Relaxed crystal structures

Sr2LaCl7 (P21/m), relaxed in r2SCAN+rVV10:
{"group": "P2_1/m", "cell": {"a": 7.749, "b": 10.404, "c": 8.433, "beta": 112.23}, "sites": [["Sr", "4f", 0.2192, 0.0241, 0.2719], ["La", "2e", 0.7165, 0.25, 0.2736], ["Cl", "2e", 0.1084, 0.25, 0.4284], ["Cl", "2e", 0.3224, 0.25, 0.1129], ["Cl", "2e", 0.7901, 0.25, 0.6378], ["Cl", "4f", 0.1744, 0.5768, 0.9369], ["Cl", "4f", 0.3813, 0.5004, 0.6494]]}

Sr2LaI7 (P21/m), relaxed in r2SCAN+rVV10:
{"group": "P2_1/m", "cell": {"a": 8.459, "b": 12.009, "c": 9.637, "beta": 112.72}, "sites": [["Sr", "4f", 0.2146, 0.0267, 0.2708], ["La", "2e", 0.7113, 0.25, 0.2792], ["I", "2e", 0.1177, 0.25, 0.4357], ["I", "2e", 0.3061, 0.25, 0.0927], ["I", "2e", 0.7752, 0.25, 0.6413], ["I", "4f", 0.1887, 0.5818, 0.947], ["I", "4f", 0.3725, 0.4994, 0.6496]]}

RbSrLaI6 (P312), relaxed in r2SCAN+rVV10:
{"group": "P312", "cell": {"a": 8.105, "c": 8.227}, "sites": [["La", "1a", 0, 0, 0], ["Sr", "1b", 0, 0, 0.5], ["Rb", "1c", "1/3", "2/3", 0], ["I", "6l", 0.3254, 0.0371, 0.24]]}

RbSrLaI6 (P312), relaxed in r2SCAN+rVV10:
{"group": "P312", "cell": {"a": 8.296, "c": 7.519}, "sites": [["Rb", "1a", 0, 0, 0], ["Sr", "1d", "1/3", "2/3", 0.5], ["La", "1f", "2/3", "1/3", 0.5], ["I", "6l", 0.3734, 0.0084, 0.2529]]}

RbSrLaI6 (P312), relaxed in r2SCAN+rVV10:
{"group": "P312", "cell": {"a": 7.888, "c": 8.784}, "sites": [["Rb", "1c", "1/3", "2/3", 0], ["Sr", "1d", "1/3", "2/3", 0.5], ["La", "1f", "2/3", "1/3", 0.5], ["I", "6l", 0.339, 0.0086, 0.2878]]}

Sr3La2I12 (P6/m), relaxed in r2SCAN+rVV10:
{"group": "P6/m", "cell": {"a": 16.585, "c": 4.733}, "sites": [["La", "2c", "1/3", "2/3", 0], ["Sr", "3g", 0.5, 0, 0.5], ["I", "6k", 0.6884, 0.2051, 0.5], ["I", "6j", 0.4515, 0.1026, 0]]}

Sr3La2I6Br6 (P6/m), relaxed in r2SCAN+rVV10:
{"group": "P6/m", "cell": {"a": 15.929, "c": 4.701}, "sites": [["La", "2c", "1/3", "2/3", 0], ["Sr", "3g", 0.5, 0, 0.5], ["I", "6k", 0.7027, 0.2064, 0.5], ["Br", "6j", 0.4765, 0.1079, 0]]}

SrCaLaI7 (C2/m), relaxed in r2SCAN+rVV10:
{"group": "C2/m", "cell": {"a": 40.696, "b": 4.593, "c": 16.119, "beta": 116.79}, "sites": [["Ca", "2a", 0, 0, 0], ["Ca", "2c", 0, 0, 0.5], ["Sr", "4i", 0.8035, 0, 0.0183], ["La", "4i", 0.4414, 0, 0.1837], ["I", "4i", 0.8872, 0, 0.2003], ["I", "4i", 1.0014, 0, 0.3087], ["I", "4i", 0.9286, 0, 0.0245], ["I", "4i", 0.3393, 0, 0.9476], ["I", "4i", 0.4433, 0, 0.411], ["I", "4i", 0.5228, 0, 0.1458], ["I", "4i", 0.2831, 0, 0.1348]]}

BaSrLaI7 (C2/m), relaxed in r2SCAN+rVV10:
{"group": "C2/m", "cell": {"a": 41.555, "b": 4.757, "c": 16.271, "beta": 114.55}, "sites": [["La", "2a", 0, 0, 0], ["La", "2c", 0, 0, 0.5], ["Sr", "4i", 0.8042, 0, 0.0529], ["Ba", "4i", 0.4234, 0, 0.1745], ["I", "4i", 0.8779, 0, 0.236], ["I", "4i", -0.0092, 0, 0.2981], ["I", "4i", 0.9271, 0, 0.0166], ["I", "4i", 0.3407, 0, 0.9841], ["I", "4i", 0.4437, 0, 0.4516], ["I", "4i", 0.5276, 0, 0.1438], ["I", "4i", 0.2697, 0, 0.1314]]}

RaSrLaI7 (C2/m), relaxed in r2SCAN+rVV10:
{"group": "C2/m", "cell": {"a": 41.564, "b": 4.815, "c": 16.407, "beta": 114.68}, "sites": [["La", "2a", 0, 0, 0], ["La", "2c", 0, 0, 0.5], ["Sr", "4i", 0.804, 0, 0.0523], ["Ra", "4i", 0.4252, 0, 0.1749], ["I", "4i", 0.8776, 0, 0.2354], ["I", "4i", 0.9941, 0, 0.3028], ["I", "4i", 0.9264, 0, 0.0106], ["I", "4i", 0.3399, 0, 0.9836], ["I", "4i", 0.4441, 0, 0.4465], ["I", "4i", 0.525, 0, 0.1421], ["I", "4i", 0.2701, 0, 0.13]]}
